Relaxed structures from a DFT study of Al on Ga's site next to a vacancy of Zn in InGaZnO4 (P2/m); Ga and Zn ordered in rows

They can include metastable forms, forms that only their symmetry keeps from distorting, and reference structures, such as a clean host or a free molecule. Many lattices were held, and may come from another functional. Learned potentials proposed many of the starting structures, and made any amorphous part.

A supercell with the defect (1 Al, 23 Ga, 24 In, 96 O and 23 Zn atoms, charge -2), relaxed in r2SCAN:
167
Lattice="-6.6269 -7.6318 8.5523 -6.6422 7.5823 -8.6074 -3.3892 -9.5682 -8.6349" pbc="T T T"
O -9.805 -1.797 -14.983
Ga -8.362 -2.897 -14.747
O -9.987 -0.04 -12.877
O -13.357 -5.812 -12.835
O -6.708 -5.783 -12.795
O -8.319 -2.938 -12.803
O -9.986 -5.781 -12.702
O -11.648 -2.921 -12.672
O -8.307 2.818 -12.674
In -11.678 -4.802 -11.755
In -10.024 -1.973 -11.785
In -8.36 -4.824 -11.669
In -6.692 -1.964 -11.667
In -8.344 0.885 -11.707
O -11.707 -6.725 -10.698
O -8.388 -1.034 -10.691
O -6.705 -3.879 -10.645
O -8.374 -6.721 -10.545
O -9.987 -3.876 -10.55
Zn -11.681 -6.724 -8.721
Zn -5.041 -6.709 -8.678
Zn -6.687 -3.86 -8.667
Zn -8.352 -1.003 -8.712
Ga -13.358 -9.614 -8.632
Ga -8.359 -6.733 -8.595
Ga -10.014 -3.871 -8.632
Ga -5.025 -0.999 -8.588
Ga -6.677 1.855 -8.592
Ga -6.724 -9.606 -8.501
Zn -3.441 -9.584 -8.488
Ga -8.341 4.71 -8.478
O -13.39 -7.717 -8.428
O -6.737 -7.671 -8.44
O -8.398 -4.84 -8.394
O -10.053 -1.987 -8.394
O -6.683 3.723 -8.443
O -9.981 -7.651 -8.319
O -11.622 -4.792 -8.303
O -4.983 -4.774 -8.269
O -6.641 -1.916 -8.294
O -8.286 0.923 -8.297
O -13.347 -9.631 -6.509
O -6.838 -9.553 -6.542
O -15.058 -6.764 -6.464
O -8.374 -6.747 -6.465
O -10.032 -3.882 -6.45
O -8.35 4.579 -6.52
O -9.978 -9.559 -6.375
O -11.608 -6.697 -6.363
O -13.255 -3.83 -6.351
O -3.396 -3.84 -6.432
O -11.692 -1.037 -6.444
O -5.037 -1.014 -6.439
O -6.687 1.843 -6.447
O -4.895 -6.689 -6.304
O -6.609 -3.818 -6.335
O -8.266 -0.96 -6.334
O -9.935 1.872 -6.344
O -4.924 4.772 -6.312
Ga -8.337 -10.525 -6.17
Ga -9.985 -7.674 -6.173
Al -3.332 -7.639 -6.156
Ga -11.64 -4.81 -6.169
Zn -11.667 -10.55 -6.096
Zn -13.337 -7.69 -6.127
Zn -6.621 -7.704 -6.088
Zn -8.326 -4.814 -6.092
Ga -4.988 -4.805 -6.138
Zn -9.981 -1.942 -6.074
Ga -6.652 -1.93 -6.137
Ga -8.303 0.934 -6.147
Zn -3.337 -1.919 -5.989
Zn -4.996 0.927 -6.035
Zn -6.661 3.82 -6.045
O -8.371 -10.538 -4.226
O -9.993 -7.677 -4.227
O -11.649 -4.818 -4.224
O -5.001 -4.784 -4.201
O -13.309 -1.947 -4.176
O -6.657 -1.929 -4.199
O -8.307 0.927 -4.204
O -9.996 -13.396 -4.113
O -11.638 -10.533 -4.112
O -13.282 -7.687 -4.139
O -6.657 -7.629 -4.109
O -8.304 -4.793 -4.105
O -9.961 -1.925 -4.089
O -11.605 0.914 -4.078
O -4.972 0.943 -4.061
O -3.298 -1.895 -4.017
In -6.653 -9.584 -3.154
In -11.668 -12.449 -3.116
In -8.354 -12.437 -3.103
In -9.99 -9.585 -3.095
In -11.647 -6.729 -3.116
In -8.321 -6.719 -3.095
In -4.999 -6.706 -3.111
In -13.303 -3.871 -3.068
In -9.979 -3.858 -3.104
In -6.662 -3.847 -3.091
In -8.313 -0.982 -3.08
In -9.958 1.875 -3.073
In -6.645 1.889 -3.059
In -3.335 -3.831 -3.028
In -11.636 -0.994 -3.04
In -4.99 -0.967 -3.022
In -3.329 1.882 -3.013
In -1.68 -0.967 -2.862
O -11.695 -14.349 -2.104
O -6.733 -11.496 -2.078
O -8.332 -8.644 -2.099
O -10 -5.782 -2.091
O -3.368 -5.774 -2.069
O -11.634 -2.934 -2.083
O -5.042 -2.906 -2.069
O -6.688 -0.026 -2.057
O -8.355 -14.333 -1.962
O -10.009 -11.49 -1.965
O -11.651 -8.633 -1.982
O -5.003 -8.574 -1.96
O -13.299 -5.81 -1.991
O -6.661 -5.751 -1.963
O -8.317 -2.901 -1.962
O -1.681 -2.929 -1.895
O -9.945 -0.022 -1.947
O -3.378 0.015 -1.889
Zn -6.684 -11.453 -0.114
Zn -8.316 -8.62 -0.112
Zn -9.975 -5.771 -0.103
Zn -3.356 -5.739 -0.082
Zn -11.625 -2.915 -0.091
Zn -5.017 -2.894 -0.081
Zn -6.65 -0.026 -0.067
Ga -8.371 -14.333 -0.02
Ga -10.004 -11.476 -0.021
Ga -5.026 -8.606 -0.036
Ga -6.68 -5.767 -0.021
Ga -8.325 -2.907 -0.019
O -1.734 -1.004 0.025
O -10.034 -9.592 0.148
O -8.388 -12.446 0.186
O -11.683 -6.752 0.159
O -5.067 -6.727 0.203
O -6.723 -3.889 0.192
O -8.352 -1.029 0.172
O -9.977 -15.218 0.298
O -6.62 -9.53 0.29
O -8.279 -6.691 0.277
O -9.918 -3.843 0.293
O -3.342 -3.823 0.26
O -11.552 -0.993 0.253
O -4.981 -0.979 0.262
O -8.262 -8.576 2.238
O -6.702 -5.776 2.157
O -8.338 -2.915 2.152
O -9.903 -5.729 2.253
O -4.939 -2.85 2.271
Ga -9.947 -3.836 2.447
Zn -8.32 -12.415 2.508
Ga -6.648 -9.535 2.493
Ga -8.295 -6.702 2.491
Zn -4.991 -6.688 2.548
Zn -6.634 -3.838 2.538
Ga -3.306 -3.804 2.463
O -8.299 -6.715 4.428
In -6.633 -5.743 5.556
O -6.627 -7.622 6.605
